Relaxed structures: Pnma PdGe(111) on P-3m1 PtTe2(0001)

2 cells of PdGe(111) on 7 of PtTe2(0001), with [1-10] along [1-100]; the film is strained by +4.1% and +0.9% in the plane and −1.9% along its normal. The learned potential PET-MAD placed the film on the substrate, for up to three pairs of terminations. DFT then relaxed up to 6 Å on each side of the interface, with the rest of the substrate held and the rest of the film rigid, and the same atoms of each slab alone.

The interface (40 Ge, 40 Pd, 21 Pt and 42 Te atoms), relaxed in r2SCAN+rVV10:
143
Lattice="0 7.0017 0 -14.1485 -3.5008 0 0 0 40.32" pbc="T T F"
Te -12.131 -2.338 6.546
Te -10.11 1.163 6.546
Te -6.068 1.163 6.546
Te -2.026 1.163 6.546
Te -8.089 4.663 6.546
Te -4.047 4.663 6.546
Te -0.004 4.663 6.546
Pt -12.131 -0.005 7.928
Pt -8.088 -0.005 7.928
Pt -4.046 -0.005 7.928
Pt -10.109 3.496 7.928
Pt -6.067 3.496 7.928
Pt -2.025 3.496 7.928
Pt -0.003 6.997 7.928
Te -10.11 -1.171 9.287
Te -6.068 -1.171 9.287
Te -12.132 2.33 9.287
Te -8.089 2.33 9.287
Te -4.047 2.33 9.287
Te -0.004 2.33 9.287
Te -2.026 5.831 9.287
Te -12.127 -2.334 11.937
Te -10.106 1.167 11.937
Te -6.064 1.167 11.937
Te -2.021 1.167 11.937
Te -8.085 4.668 11.937
Te -4.042 4.668 11.937
Te 0 4.668 11.937
Pt -12.127 0 13.299
Pt -8.085 0 13.299
Pt -4.042 0 13.299
Pt 0 0 13.299
Pt -10.106 3.501 13.299
Pt -6.064 3.501 13.299
Pt -2.021 3.501 13.299
Te -10.106 -1.167 14.662
Te -6.064 -1.167 14.662
Te -12.127 2.334 14.662
Te -8.085 2.334 14.662
Te -4.042 2.334 14.662
Te 0 2.334 14.662
Te -2.021 5.835 14.662
Te -12.177 -2.321 17.219
Te -10.106 1.158 17.19
Te -8.105 4.711 17.203
Te -0.032 4.663 17.224
Te -2.046 1.134 17.255
Te -6.062 1.177 17.279
Te -4.095 4.661 17.259
Pt -12.144 0.01 18.524
Pt -10.121 3.527 18.506
Pt -2.04 3.49 18.546
Pt -8.11 -0.007 18.589
Pt -4.073 -0.028 18.62
Pt -6.083 3.518 18.598
Pt -0.022 6.983 18.585
Te -12.095 2.339 19.884
Te -8.09 2.338 19.893
Te -6.115 -1.154 20.043
Te -10.14 -1.147 20.004
Te -0.026 2.347 20.034
Te -2.113 5.797 20.034
Te -3.915 2.218 20.098
Pd -13.171 -3.109 21.815
Pd -6.072 2.017 21.857
Pd -1.9 1.229 22.072
Pd -8.909 2.951 22.284
Ge -8.443 -1.606 22.579
Ge -1.241 3.62 22.592
Pd -3.073 5.482 22.782
Pd -10.216 0.346 22.93
Ge -12.109 -1.253 22.974
Pd -5.989 -0.758 22.983
Ge -4.122 0.911 23.011
Ge -11.22 2.772 22.99
Ge -5.02 3.902 23.026
Pd -13.098 1.116 23.234
Ge -7.766 1.071 23.395
Ge -0.712 6.47 23.387
Pd -0.196 2.028 24.288
Pd -7.227 3.869 24.305
Pd -10.11 -2.303 24.431
Pd -3.037 2.886 24.395
Ge -9.678 0.208 25.332
Ge -2.628 5.432 25.255
Pd -4.376 0.318 25.5
Pd -11.443 2.068 25.497
Ge -12.35 -2.436 25.646
Ge -6.294 -1.253 25.603
Ge -13.38 0.448 25.651
Ge -5.271 2.825 25.662
Pd -7.23 1.206 25.841
Pd -0.16 6.444 25.84
Ge -1.936 1.298 26
Ge -8.996 3.07 25.991
Pd -8.526 -1.404 26.842
Pd -1.473 3.857 26.824
Pd -11.393 -0.526 27.113
Pd -4.319 4.726 27.113
Ge -3.891 0.314 27.952
Ge -10.965 2.064 27.952
Pd -12.732 -3.097 28.143
Pd -5.658 2.154 28.143
Ge -13.631 -0.575 28.325
Ge -7.596 0.519 28.279
Ge -6.557 4.676 28.325
Ge -0.521 5.77 28.279
Pd -1.42 1.287 28.461
Pd -8.495 3.037 28.461
Ge -10.263 -2.122 28.652
Ge -3.189 3.129 28.652
Pd -9.836 0.442 29.472
Pd -2.762 5.693 29.472
Pd -5.609 -0.405 29.75
Pd -12.684 1.345 29.75
Ge -5.153 2.104 30.64
Ge -12.228 3.854 30.64
Pd -14.016 -1.305 30.775
Pd -6.942 3.946 30.775
Ge -7.859 -0.546 30.939
Ge -0.785 4.705 30.939
Ge -1.77 0.549 31.005
Ge -8.845 2.299 31.005
Pd -9.784 -2.196 31.073
Pd -2.709 3.055 31.073
Ge -11.6 -0.362 31.225
Ge -4.525 4.889 31.225
Pd -4.016 0.469 32.156
Pd -11.09 2.219 32.156
Pd -6.817 1.295 32.41
Pd -13.891 3.045 32.41
Pd -8.072 -1.373 33.248
Pd -0.998 3.878 33.248
Ge -13.393 -1.538 33.309
Ge -6.318 3.714 33.309
Pd -10.9 -0.513 33.516
Pd -3.826 4.738 33.516
Ge -9.031 1.128 33.627
Ge -2.988 2.374 33.587
Ge -10.062 4.125 33.587
Ge -1.957 6.379 33.627
Ge -5.718 -0.586 33.78
Ge -12.792 1.164 33.78

The strained slab of Pnma PdGe(111) alone (40 Ge and 40 Pd atoms), relaxed in r2SCAN+rVV10:
80
Lattice="0 7.0017 0 -14.1485 -3.5008 0 0 0 25.6" pbc="T T F"
Pd -13.184 -3.211 6.907
Pd -6.11 2.04 6.907
Pd -1.888 1.268 7.192
Pd -8.963 3.018 7.192
Ge -8.462 -1.544 7.513
Ge -1.388 3.707 7.512
Ge -4.178 0.943 7.848
Ge -11.253 2.694 7.848
Ge -12.211 -1.254 7.886
Pd -10.306 0.326 7.939
Ge -5.137 3.997 7.886
Pd -3.232 5.577 7.939
Pd -6.085 -0.681 8.183
Pd -13.159 1.07 8.183
Ge -7.889 1.111 8.246
Ge -0.815 6.362 8.246
Pd -0.255 2.171 9.266
Pd -7.33 3.922 9.266
Pd -10.19 -2.292 9.366
Pd -3.116 2.959 9.366
Ge -9.724 0.215 10.294
Ge -2.65 5.466 10.294
Pd -4.393 0.361 10.4
Pd -11.467 2.111 10.4
Ge -12.415 -2.404 10.558
Ge -6.341 -1.236 10.616
Ge -13.415 0.515 10.616
Ge -5.341 2.848 10.558
Pd -7.285 1.227 10.723
Pd -0.211 6.478 10.723
Ge -1.99 1.323 10.914
Ge -9.065 3.073 10.914
Pd -8.593 -1.393 11.803
Pd -1.519 3.859 11.803
Pd -11.455 -0.511 12.044
Pd -4.38 4.74 12.044
Ge -3.953 0.328 12.882
Ge -11.027 2.079 12.882
Pd -12.794 -3.083 13.074
Pd -5.72 2.168 13.074
Ge -7.657 0.533 13.21
Ge -0.583 5.785 13.21
Ge -13.693 -0.561 13.255
Ge -6.619 4.69 13.255
Pd -1.482 1.301 13.392
Pd -8.556 3.052 13.392
Ge -10.325 -2.108 13.582
Ge -3.251 3.143 13.582
Pd -9.898 0.456 14.403
Pd -2.824 5.707 14.403
Pd -5.671 -0.391 14.68
Pd -12.746 1.36 14.68
Ge -5.215 2.118 15.57
Ge -12.29 3.868 15.57
Pd -14.078 -1.291 15.706
Pd -7.004 3.96 15.706
Ge -7.921 -0.532 15.869
Ge -1.832 0.563 15.935
Ge -8.906 2.313 15.935
Ge -0.847 4.72 15.869
Pd -9.845 -2.182 16.004
Pd -2.771 3.069 16.004
Ge -11.662 -0.348 16.156
Ge -4.587 4.904 16.156
Pd -4.077 0.483 17.087
Pd -11.152 2.234 17.087
Pd -6.879 1.309 17.34
Pd -13.953 3.059 17.34
Ge -13.455 -1.523 18.239
Pd -8.134 -1.358 18.179
Ge -6.38 3.728 18.239
Pd -1.059 3.893 18.179
Pd -10.962 -0.499 18.447
Pd -3.888 4.752 18.447
Ge -3.05 2.389 18.518
Ge -10.124 4.139 18.518
Ge -9.093 1.142 18.558
Ge -2.019 6.394 18.558
Ge -5.78 -0.572 18.71
Ge -12.854 1.178 18.71

The interface (40 Ge, 40 Pd, 21 Pt and 42 Te atoms), relaxed in r2SCAN+rVV10:
143
Lattice="0 7.0017 0 -14.1485 -3.5008 0 0 0 40.96" pbc="T T F"
Te -12.131 -2.338 6.783
Te -10.11 1.163 6.783
Te -6.068 1.163 6.783
Te -2.026 1.163 6.783
Te -8.089 4.663 6.783
Te -4.047 4.663 6.783
Te -0.004 4.663 6.783
Pt -12.131 -0.005 8.165
Pt -8.088 -0.005 8.165
Pt -4.046 -0.005 8.165
Pt -10.109 3.496 8.165
Pt -6.067 3.496 8.165
Pt -2.025 3.496 8.165
Pt -0.003 6.997 8.165
Te -10.11 -1.171 9.524
Te -6.068 -1.171 9.524
Te -12.132 2.33 9.524
Te -8.089 2.33 9.524
Te -4.047 2.33 9.524
Te -0.004 2.33 9.524
Te -2.026 5.831 9.524
Te -12.127 -2.334 12.173
Te -10.106 1.167 12.173
Te -6.064 1.167 12.173
Te -2.021 1.167 12.173
Te -8.085 4.668 12.173
Te -4.042 4.668 12.173
Te 0 4.668 12.173
Pt -12.127 0 13.536
Pt -8.085 0 13.536
Pt -4.042 0 13.536
Pt 0 0 13.536
Pt -10.106 3.501 13.536
Pt -6.064 3.501 13.536
Pt -2.021 3.501 13.536
Te -10.106 -1.167 14.899
Te -6.064 -1.167 14.899
Te -12.127 2.334 14.899
Te -8.085 2.334 14.899
Te -4.042 2.334 14.899
Te 0 2.334 14.899
Te -2.021 5.835 14.899
Te -6.019 1.158 17.411
Te -3.987 4.677 17.447
Te -12.106 -2.383 17.464
Te -14.103 1.164 17.495
Te -10.077 1.152 17.471
Te -1.962 1.151 17.468
Te -8.083 4.692 17.471
Pt -12.103 -0.018 18.801
Pt -8.044 0.03 18.805
Pt -3.998 -0.017 18.797
Pt -10.083 3.478 18.821
Pt -6.034 3.506 18.755
Pt -1.962 3.5 18.823
Pt -14.139 3.488 18.854
Te -4.021 2.33 20.043
Te -14.091 -1.164 20.249
Te -10.128 -1.149 20.214
Te -6.038 -1.119 20.236
Te -8.014 2.343 20.167
Te -12.149 2.365 20.276
Te -2.021 5.796 20.301
Pd -11.399 -2.754 22.243
Pd -4.409 2.518 22.524
Ge -3.773 4.951 22.737
Ge -10.787 -0.256 22.801
Pd -12.592 1.591 22.936
Pd -5.593 -0.195 22.995
Ge -6.769 2.353 22.972
Ge -0.338 3.416 23.019
Ge -7.457 5.049 23.047
Ge -13.692 -2.9 23.058
Pd -1.322 5.874 23.163
Pd -8.436 0.574 23.356
Ge -3.052 0.722 23.445
Ge -10.043 2.56 23.429
Pd -2.521 3.367 24.346
Pd -9.663 -1.936 24.375
Pd -12.516 -1.085 24.525
Pd -5.422 4.237 24.596
Ge -4.959 -0.258 25.372
Ge -12.041 1.495 25.351
Pd -6.74 1.593 25.564
Pd -13.823 3.337 25.563
Ge -1.587 5.245 25.69
Ge -8.661 -0.039 25.762
Ge -0.581 2.359 25.752
Ge -7.662 4.095 25.75
Pd -2.521 0.727 25.924
Pd -9.604 2.471 25.93
Ge -11.397 -2.692 26.08
Ge -4.296 2.577 26.063
Pd -10.915 -0.127 26.908
Pd -3.815 5.126 26.927
Pd -6.675 -0.981 27.194
Pd -13.752 0.781 27.185
Ge -6.25 1.578 28.032
Ge -13.324 3.328 28.032
Pd -0.943 1.667 28.224
Pd -8.017 3.418 28.224
Ge -8.916 -1.062 28.405
Ge -2.88 0.032 28.359
Ge -9.954 1.783 28.359
Ge -1.841 4.189 28.405
Pd -3.779 2.551 28.541
Pd -10.853 4.301 28.541
Ge -12.622 -0.858 28.732
Ge -5.548 4.393 28.732
Pd -5.12 -0.023 29.57
Pd -12.194 1.727 29.57
Pd -7.991 0.833 29.808
Pd -0.917 6.085 29.808
Ge -0.412 1.629 30.687
Ge -7.486 3.379 30.687
Pd -9.257 -1.779 30.853
Pd -2.183 3.473 30.853
Ge -10.222 0.701 31.027
Ge -3.147 5.953 31.027
Ge -4.106 1.848 31.059
Ge -11.18 3.598 31.059
Pd -12.135 -0.926 31.209
Pd -5.061 4.325 31.209
Ge -6.84 -0.803 31.349
Ge -13.914 0.948 31.349
Pd -6.38 1.654 32.075
Pd -13.455 3.405 32.075
Pd -2.147 0.811 32.367
Pd -9.221 2.561 32.367
Ge -8.65 -1.733 33.36
Pd -10.368 0.091 33.437
Ge -1.576 3.518 33.36
Pd -3.294 5.343 33.437
Pd -6.141 -0.884 33.653
Pd -13.215 0.866 33.653
Ge -4.35 0.904 33.706
Ge -11.425 2.654 33.706
Ge -12.073 -1.671 33.806
Ge -4.998 3.58 33.806
Ge -7.97 0.983 34.021
Ge -0.896 6.235 34.021
Pd -0.269 1.67 34.218
Pd -7.343 3.421 34.218

The strained slab of Pnma PdGe(111) alone (40 Ge and 40 Pd atoms), relaxed in r2SCAN+rVV10:
80
Lattice="0 7.0017 0 -14.1485 -3.5008 0 0 0 25.6" pbc="T T F"
Pd -11.508 -2.646 6.868
Pd -4.434 2.606 6.868
Ge -10.879 -0.205 7.147
Ge -3.804 5.046 7.147
Ge -13.833 -2.902 7.397
Ge -6.759 2.349 7.397
Pd -5.657 -0.085 7.549
Pd -12.732 1.666 7.549
Ge -0.362 3.366 7.508
Ge -7.437 5.117 7.508
Pd -8.507 0.636 7.761
Ge -3.149 0.757 7.766
Ge -10.223 2.507 7.766
Pd -1.433 5.887 7.761
Pd -9.665 -1.858 8.791
Pd -2.591 3.393 8.791
Pd -12.483 -0.949 9.051
Pd -5.409 4.303 9.051
Ge -4.953 -0.23 9.85
Ge -12.027 1.52 9.85
Pd -6.753 1.631 9.975
Pd -13.828 3.381 9.975
Ge -0.614 2.355 10.131
Ge -7.688 4.105 10.131
Ge -8.668 0.001 10.163
Ge -1.594 5.252 10.163
Pd -2.548 0.733 10.302
Pd -9.623 2.484 10.302
Ge -11.399 -2.673 10.485
Ge -4.324 2.578 10.485
Pd -10.894 -0.121 11.375
Pd -3.82 5.13 11.375
Pd -6.691 -0.972 11.61
Pd -13.765 0.779 11.61
Ge -6.249 1.588 12.446
Ge -13.323 3.338 12.446
Pd -0.942 1.678 12.638
Pd -8.016 3.428 12.638
Ge -8.915 -1.052 12.819
Ge -2.88 0.043 12.774
Ge -9.954 1.793 12.774
Ge -1.841 4.2 12.819
Pd -3.778 2.561 12.956
Pd -10.853 4.311 12.956
Ge -12.621 -0.848 13.146
Ge -5.547 4.403 13.146
Pd -5.119 -0.013 13.984
Pd -12.194 1.737 13.984
Pd -7.99 0.844 14.222
Pd -0.916 6.095 14.222
Ge -0.411 1.639 15.101
Ge -7.486 3.389 15.101
Pd -9.256 -1.768 15.267
Pd -2.182 3.483 15.267
Ge -10.221 0.712 15.441
Ge -3.147 5.963 15.441
Ge -4.105 1.858 15.473
Ge -11.18 3.608 15.473
Pd -12.135 -0.916 15.623
Pd -5.06 4.335 15.623
Ge -6.839 -0.792 15.763
Ge -13.913 0.958 15.763
Pd -6.38 1.664 16.49
Pd -13.454 3.415 16.49
Pd -2.146 0.821 16.781
Pd -9.22 2.571 16.781
Ge -8.649 -1.723 17.774
Ge -1.575 3.529 17.774
Pd -10.368 0.102 17.851
Pd -3.294 5.353 17.851
Pd -6.14 -0.874 18.067
Pd -13.214 0.876 18.067
Ge -4.35 0.914 18.12
Ge -11.424 2.665 18.12
Ge -12.072 -1.661 18.22
Ge -4.998 3.59 18.22
Ge -7.969 0.994 18.435
Ge -0.895 6.245 18.435
Pd -0.268 1.68 18.632
Pd -7.342 3.431 18.632

The interface (40 Ge, 40 Pd, 21 Pt and 42 Te atoms), relaxed in r2SCAN+rVV10:
143
Lattice="0 7.0017 0 -14.1485 -3.5008 0 0 0 40.96" pbc="T T F"
Te -12.131 -2.338 6.669
Te -10.11 1.163 6.669
Te -6.068 1.163 6.669
Te -2.026 1.163 6.669
Te -8.089 4.663 6.669
Te -4.047 4.663 6.669
Te -0.004 4.663 6.669
Pt -12.131 -0.005 8.051
Pt -8.088 -0.005 8.051
Pt -4.046 -0.005 8.051
Pt -10.109 3.496 8.051
Pt -6.067 3.496 8.051
Pt -2.025 3.496 8.051
Pt -0.003 6.997 8.051
Te -10.11 -1.171 9.41
Te -6.068 -1.171 9.41
Te -12.132 2.33 9.41
Te -8.089 2.33 9.41
Te -4.047 2.33 9.41
Te -0.004 2.33 9.41
Te -2.026 5.831 9.41
Te -12.127 -2.334 12.059
Te -10.106 1.167 12.059
Te -6.064 1.167 12.059
Te -2.021 1.167 12.059
Te -8.085 4.668 12.059
Te -4.042 4.668 12.059
Te 0 4.668 12.059
Pt -12.127 0 13.422
Pt -8.085 0 13.422
Pt -4.042 0 13.422
Pt 0 0 13.422
Pt -10.106 3.501 13.422
Pt -6.064 3.501 13.422
Pt -2.021 3.501 13.422
Te -10.106 -1.167 14.785
Te -6.064 -1.167 14.785
Te -12.127 2.334 14.785
Te -8.085 2.334 14.785
Te -4.042 2.334 14.785
Te 0 2.334 14.785
Te -2.021 5.835 14.785
Te -12.13 -2.376 17.307
Te -14.145 1.13 17.316
Te -2.024 1.14 17.344
Te -3.993 4.636 17.336
Te -10.05 1.198 17.373
Te -6.04 1.208 17.405
Te -8.072 4.645 17.379
Pt -12.125 -0.024 18.637
Pt -4.013 0.009 18.7
Pt -8.062 0.057 18.735
Pt -10.088 3.487 18.739
Pt -6.016 3.522 18.739
Pt -1.997 3.466 18.705
Pt -0.007 6.951 18.664
Te -10.128 -1.149 20.023
Te -6.027 -1.111 20.023
Te -14.136 -1.222 20.052
Te -12.158 2.273 20.077
Te -1.989 5.784 20.117
Te -4.023 2.412 20.177
Te -7.997 2.419 20.279
Ge -3.785 4.381 22.345
Pd -5.58 -0.785 22.648
Ge -10.757 -0.598 22.606
Ge -6.29 1.627 22.628
Ge -7.572 4.611 22.626
Pd -12.608 1.237 22.666
Ge -0.377 3.083 22.75
Ge -13.558 3.593 22.698
Pd -1.385 5.502 22.843
Pd -8.36 0.151 23.029
Ge -3.187 0.41 22.961
Ge -10.084 2.131 22.951
Pd -2.635 2.785 23.897
Pd -5.511 3.601 24.043
Pd -9.73 4.545 23.973
Pd -12.559 -1.542 24.131
Ge -4.983 -0.765 25.011
Ge -12.039 1.047 25.043
Pd -6.764 1.102 25.205
Pd -13.874 2.824 25.154
Ge -0.638 1.819 25.341
Ge -7.698 3.583 25.324
Ge -1.657 4.713 25.292
Ge -8.69 -0.533 25.369
Pd -2.566 0.181 25.478
Pd -9.623 1.956 25.517
Ge -4.339 2.054 25.656
Ge -11.444 3.799 25.671
Pd -10.951 -0.649 26.525
Pd -3.879 4.587 26.515
Pd -6.715 -1.51 26.788
Pd -13.802 0.246 26.767
Ge -6.294 1.06 27.631
Ge -13.368 2.81 27.631
Pd -0.987 1.149 27.822
Pd -8.062 2.9 27.822
Ge -8.96 -1.58 28.004
Ge -2.925 -0.485 27.958
Ge -9.999 1.265 27.958
Ge -1.886 3.671 28.004
Pd -3.824 2.033 28.14
Pd -10.898 3.783 28.14
Ge -12.667 -1.377 28.33
Ge -5.592 3.875 28.33
Pd -5.164 -0.541 29.169
Pd -12.239 1.209 29.169
Pd -8.031 0.342 29.451
Pd -0.957 5.593 29.451
Ge -0.471 1.113 30.3
Ge -7.546 2.864 30.3
Pd -9.325 -2.306 30.469
Pd -2.25 2.946 30.469
Ge -10.286 0.164 30.61
Ge -3.212 5.415 30.61
Ge -4.205 1.321 30.664
Ge -11.28 3.071 30.664
Pd -12.214 -1.446 30.798
Pd -5.14 3.805 30.798
Ge -6.875 -1.281 30.938
Ge -13.949 0.469 30.938
Pd -6.435 1.231 31.842
Pd -13.509 2.981 31.842
Pd -2.211 0.26 31.918
Pd -9.285 2.01 31.918
Ge -1.698 3.078 32.928
Ge -8.772 4.828 32.928
Pd -10.537 -0.365 33.047
Pd -3.463 4.886 33.047
Ge -12.472 -1.999 33.35
Pd -6.346 -1.36 33.304
Ge -4.415 0.21 33.313
Pd -13.42 0.39 33.304
Ge -11.49 1.96 33.313
Ge -5.397 3.252 33.35
Ge -8.165 0.511 33.702
Ge -1.091 5.762 33.702
Pd -0.606 1.192 34.013
Pd -7.68 2.942 34.013
Pd -3.462 2.17 34.329
Pd -10.536 3.92 34.329

The strained slab of Pnma PdGe(111) alone (40 Ge and 40 Pd atoms), relaxed in r2SCAN+rVV10:
80
Lattice="0 7.0017 0 -14.1485 -3.5008 0 0 0 25.6" pbc="T T F"
Ge -10.865 -0.511 6.879
Ge -3.79 4.74 6.879
Ge -6.56 1.784 7.062
Ge -0.456 2.974 7.087
Ge -13.634 3.535 7.062
Ge -7.531 4.725 7.087
Pd -5.689 -0.583 7.152
Pd -12.763 1.167 7.152
Ge -3.177 0.441 7.301
Ge -10.251 2.191 7.301
Pd -8.494 0.22 7.401
Pd -1.42 5.471 7.401
Pd -9.773 -2.411 8.264
Pd -2.699 2.84 8.264
Pd -12.559 -1.571 8.52
Pd -5.485 3.681 8.52
Ge -4.97 -0.744 9.443
Ge -12.044 1.007 9.443
Pd -6.782 1.084 9.577
Pd -13.856 2.835 9.577
Ge -8.708 -0.565 9.726
Ge -0.663 1.824 9.683
Ge -7.737 3.574 9.683
Ge -1.634 4.687 9.726
Pd -2.567 0.16 9.853
Pd -9.642 1.911 9.853
Ge -4.348 2.03 10.03
Ge -11.423 3.781 10.03
Pd -10.952 -0.689 10.923
Pd -3.878 4.562 10.923
Pd -6.733 -1.525 11.177
Pd -13.807 0.225 11.177
Ge -6.303 1.031 12.014
Ge -13.377 2.781 12.014
Pd -0.996 1.12 12.205
Pd -8.07 2.871 12.205
Ge -2.934 -0.514 12.341
Ge -10.008 1.236 12.341
Ge -8.969 -1.609 12.387
Ge -1.895 3.642 12.387
Pd -3.833 2.004 12.523
Pd -10.907 3.754 12.523
Ge -12.675 -1.405 12.714
Ge -5.601 3.846 12.714
Pd -5.173 -0.57 13.552
Pd -12.248 1.18 13.552
Pd -8.04 0.313 13.834
Pd -0.966 5.564 13.834
Ge -0.48 1.084 14.683
Ge -7.554 2.835 14.683
Pd -2.259 2.917 14.852
Pd -9.333 4.667 14.852
Ge -10.295 0.135 14.994
Ge -4.214 1.292 15.047
Ge -11.289 3.042 15.047
Ge -3.22 5.386 14.994
Pd -12.223 -1.475 15.181
Pd -5.149 3.776 15.181
Ge -6.884 -1.31 15.321
Ge -13.958 0.44 15.321
Pd -6.444 1.202 16.226
Pd -13.518 2.952 16.226
Pd -2.22 0.231 16.301
Pd -9.294 1.981 16.301
Ge -1.707 3.049 17.312
Ge -8.781 4.799 17.312
Pd -10.546 -0.394 17.43
Pd -3.472 4.857 17.43
Ge -12.48 -2.028 17.733
Pd -6.355 -1.389 17.687
Ge -4.424 0.181 17.696
Pd -13.429 0.361 17.687
Ge -11.498 1.932 17.696
Ge -5.406 3.223 17.733
Ge -8.174 0.482 18.085
Ge -1.1 5.733 18.085
Pd -0.615 1.163 18.396
Pd -7.689 2.913 18.396
Pd -3.471 2.141 18.712
Pd -10.545 3.891 18.712
